Relaxed surfaces of Co2ZrTi (Fm-3m)

Miller indices refer to the conventional cell with roughly a = 6.2 Å. A slab's termination, or an adsorbate's site, needn't be the most stable one. Unless it was free, the lattice is the bulk crystal's, which may come from another functional.

A (110) slab (10 Co, 5 Ti and 5 Zr atoms, net moment 5.6 μB), relaxed in r2SCAN:
20
Lattice="4.3934 0 0 0 6.2132 0 0 0 23.7868" pbc="T T F"
Zr 0 0 7.359
Ti 0 3.107 7.555
Co 2.197 1.579 7.74
Co 2.197 4.634 7.74
Ti 2.197 0 9.618
Co 0 1.508 9.643
Co 0 4.705 9.643
Zr 2.197 3.107 9.744
Zr 0 0 11.893
Co 2.197 1.533 11.893
Ti 0 3.107 11.893
Co 2.197 4.681 11.893
Zr 2.197 3.107 14.042
Co 0 1.508 14.144
Co 0 4.705 14.144
Ti 2.197 0 14.169
Co 2.197 1.579 16.047
Co 2.197 4.634 16.047
Ti 0 3.107 16.232
Zr 0 0 16.428

A (211) slab (18 Co, 9 Ti and 9 Zr atoms, net moment 13.8 μB), relaxed in r2SCAN:
36
Lattice="4.3934 0 0 0 10.7616 0 0 0 25.1462" pbc="T T F"
Zr 0 10.709 7.513
Ti 0 5.355 7.693
Co 0 2.537 7.784
Co 0 7.925 7.789
Ti 2.197 1.797 8.671
Zr 2.197 7.214 8.661
Co 2.197 4.526 8.852
Co 2.197 9.95 8.851
Co 0 0.806 9.987
Co 0 6.237 10.03
Ti 0 8.938 10.002
Zr 0 3.525 10.065
Zr 2.197 0.003 11.295
Co 2.197 2.68 11.334
Ti 2.197 5.395 11.273
Co 2.197 8.048 11.285
Ti 0 1.794 12.573
Co 0 4.49 12.579
Zr 0 7.174 12.573
Co 0 9.859 12.567
Co 2.197 0.907 13.812
Zr 2.197 3.584 13.851
Co 2.197 6.301 13.861
Ti 2.197 8.954 13.873
Zr 0 0.062 15.081
Ti 0 5.41 15.144
Co 0 8.112 15.116
Co 0 2.781 15.159
Co 2.197 4.399 16.295
Co 2.197 9.822 16.294
Ti 2.197 1.79 16.475
Zr 2.197 7.135 16.485
Co 0 1.05 17.362
Co 0 6.424 17.358
Ti 0 8.994 17.454
Zr 0 3.64 17.633

A (331) slab (32 Co, 16 Ti and 16 Zr atoms, net moment 20.5 μB), relaxed in r2SCAN with the first 22 atoms held:
64
Lattice="8.7868 0 0 2.1967 9.5752 0 0 0 26.4033" pbc="T T F"
Co 2.197 5.544 11.42
Co 6.59 5.544 11.42
Ti 4.393 4.032 11.776
Ti 8.787 4.032 11.776
Co 2.197 2.52 12.133
Co 6.59 2.52 12.133
Zr 4.393 1.008 12.489
Zr 8.787 1.008 12.489
Co 4.393 9.071 12.845
Co 8.787 9.071 12.845
Ti 2.197 7.559 13.202
Ti 6.59 7.559 13.202
Co 4.393 6.048 13.558
Co 8.787 6.048 13.558
Zr 2.197 4.536 13.914
Zr 6.59 4.536 13.914
Co 4.393 3.024 14.271
Co 8.787 3.024 14.271
Ti 2.197 1.512 14.627
Ti 6.59 1.512 14.627
Co 0 0 14.983
Co 4.393 0 14.983
Ti 4.395 2.968 7.769
Zr 6.595 9.468 8.111
Zr 8.787 0.027 8.175
Co 2.459 1.465 8.171
Co 6.332 1.459 8.174
Co 4.355 8.1 8.809
Co 8.831 8.092 8.823
Ti 6.577 6.54 8.99
Ti 2.198 6.598 8.953
Co 4.397 4.967 9.421
Zr 2.059 3.55 9.543
Zr 6.732 3.537 9.55
Co 8.787 5.224 9.526
Co 4.393 2.023 10.013
Co 8.794 1.879 10.073
Ti 2.218 0.496 10.316
Ti 6.57 0.502 10.315
Co 2.203 8.6 10.643
Co 6.582 8.557 10.681
Zr 4.383 7.049 11.088
Zr 8.794 7.087 11.12
Zr 8.78 8.032 15.284
Zr 4.403 8.07 15.315
Co 2.205 6.562 15.722
Co 6.584 6.519 15.76
Ti 4.372 5.048 16.087
Ti 8.807 5.042 16.089
Co 6.583 3.665 16.331
Co 2.197 3.521 16.39
Co 6.59 0.319 16.877
Zr 4.531 1.994 16.86
Zr 8.645 2.007 16.853
Co 2.193 0.577 16.983
Ti 6.589 8.521 17.45
Ti 2.21 8.579 17.413
Co 4.432 7.019 17.595
Co 8.743 7.027 17.58
Co 4.131 4.078 18.233
Co 9.044 4.085 18.23
Zr 6.59 5.517 18.228
Zr 2.192 5.651 18.293
Ti 2.195 2.575 18.634

A (531) slab (20 Co, 10 Ti and 10 Zr atoms, net moment 11.5 μB), relaxed in r2SCAN with the first 16 atoms held:
40
Lattice="7.6096 0 0 -1.2683 7.5032 0 0 0 25.2397" pbc="T T F"
Co 3.805 7.074 10.651
Zr 3.805 1.929 10.913
Co 2.537 4.288 11.176
Ti 1.268 6.646 11.438
Co 1.268 1.501 11.701
Zr 0 3.859 11.963
Co 6.341 6.217 12.226
Ti 6.341 1.072 12.489
Co 5.073 3.43 12.751
Zr 3.805 5.788 13.014
Co 3.805 0.643 13.276
Ti 2.537 3.001 13.539
Co 1.268 5.359 13.801
Zr 1.268 0.214 14.064
Co 0 2.573 14.326
Ti 6.341 4.931 14.589
Co -0.206 1.425 7.769
Zr 6.367 3.732 7.822
Co 4.873 6.06 8.315
Ti 5.08 0.899 8.361
Zr 2.411 5.57 8.713
Co 3.89 3.279 8.791
Co 2.641 0.46 9.268
Ti 1.295 2.742 9.259
Co -0.004 5.018 9.714
Zr -1.204 7.454 9.792
Co 6.348 2.381 10.123
Ti 5.02 4.737 10.355
Co 5.074 7.222 14.865
Zr 5.08 2.101 15.014
Co 3.786 4.507 15.436
Co 2.521 1.779 15.813
Ti 2.501 6.893 15.771
Co -0.126 6.428 16.185
Zr 1.216 4.128 16.281
Ti 0.003 1.273 16.655
Co 6.225 3.596 16.693
Co 5.263 0.841 17.111
Zr 5.117 5.976 17.252
Ti 3.923 2.973 17.522

A (531) slab (20 Co, 10 Ti and 10 Zr atoms, net moment 11.5 μB), relaxed in r2SCAN with the first 16 atoms held:
40
Lattice="7.6096 0 0 -1.2683 7.5032 0 0 0 25.2397" pbc="T T F"
Zr 3.805 5.788 10.651
Co 3.805 0.643 10.913
Ti 2.537 3.001 11.176
Co 1.268 5.359 11.438
Zr 1.268 0.214 11.701
Co 0 2.573 11.963
Ti 6.341 4.931 12.226
Co 5.073 7.289 12.489
Zr 5.073 2.144 12.751
Co 3.805 4.502 13.014
Ti 2.537 6.86 13.276
Co 2.537 1.715 13.539
Zr 1.268 4.073 13.801
Co 0 6.431 14.064
Ti 0 1.286 14.326
Co 6.341 3.644 14.589
Zr 7.557 0.18 7.613
Ti 4.994 4.671 8.131
Co 6.089 2.323 8.162
Zr 3.657 1.887 8.443
Co 3.901 7.091 8.511
Co 2.677 4.307 9.048
Ti 1.335 6.596 9.082
Co 1.256 1.375 9.448
Zr 0.065 3.825 9.424
Co 6.37 6.228 9.783
Ti 6.285 1.11 10.127
Co 5.069 3.419 10.396
Zr 5.055 5.97 14.786
Co 5.067 0.866 15.113
Ti 3.803 3.218 15.484
Co 2.526 5.644 15.565
Co 1.213 2.836 15.947
Zr 2.444 0.462 16.032
Ti -0.031 5.138 16.384
Co 6.187 7.441 16.426
Co 5.204 4.654 16.938
Zr 6.481 2.323 17.037
Ti 3.817 7.106 17.264
Co 4.052 1.854 17.467

A (311) slab (24 Co, 12 Ti and 12 Zr atoms, net moment 14.1 μB), relaxed in r2SCAN with the first 18 atoms held:
48
Lattice="7.6096 0 0 2.5365 8.4128 0 0 0 26.2402" pbc="T T F"
Ti 2.537 1.53 11.247
Ti 3.805 5.736 11.247
Co 7.61 2.294 11.715
Co 8.878 6.501 11.715
Zr 5.073 3.059 12.183
Zr 6.341 7.266 12.183
Co 2.537 3.824 12.652
Co 3.805 8.03 12.652
Ti 6.341 0.382 13.12
Ti 7.61 4.589 13.12
Co 3.805 1.147 13.588
Co 5.073 5.354 13.588
Zr 1.268 1.912 14.057
Zr 2.537 6.118 14.057
Co 6.341 2.677 14.525
Co 7.61 6.883 14.525
Ti 3.805 3.442 14.993
Ti 5.073 7.648 14.993
Ti 2.363 3.88 7.751
Co 6.196 0.401 8.206
Co 7.527 4.629 8.333
Zr 3.693 1.045 8.429
Zr 5.053 5.473 8.409
Co 1.326 2.06 9.074
Co 2.528 5.965 9.08
Ti 6.297 2.677 9.261
Ti 7.645 6.882 9.308
Co 3.784 3.446 9.787
Co 5.144 7.616 9.949
Zr 2.577 8.412 10.206
Zr 8.805 4.222 10.404
Co 5.027 0.788 10.758
Co 6.233 4.991 10.759
Co 1.314 4.183 15.482
Co 2.645 8.393 15.482
Zr 5.146 0.749 15.836
Zr 6.301 4.972 16.034
Co 3.734 5.768 16.291
Co 2.557 1.525 16.453
Ti 8.843 6.502 16.932
Ti 7.654 2.294 16.979
Co 5.016 2.911 17.166
Co 6.349 7.419 17.16
Zr 2.649 3.926 17.811
Zr 3.825 7.911 17.831
Co 6.424 0.343 17.907
Co 7.755 4.57 18.034
Ti 3.978 1.091 18.489
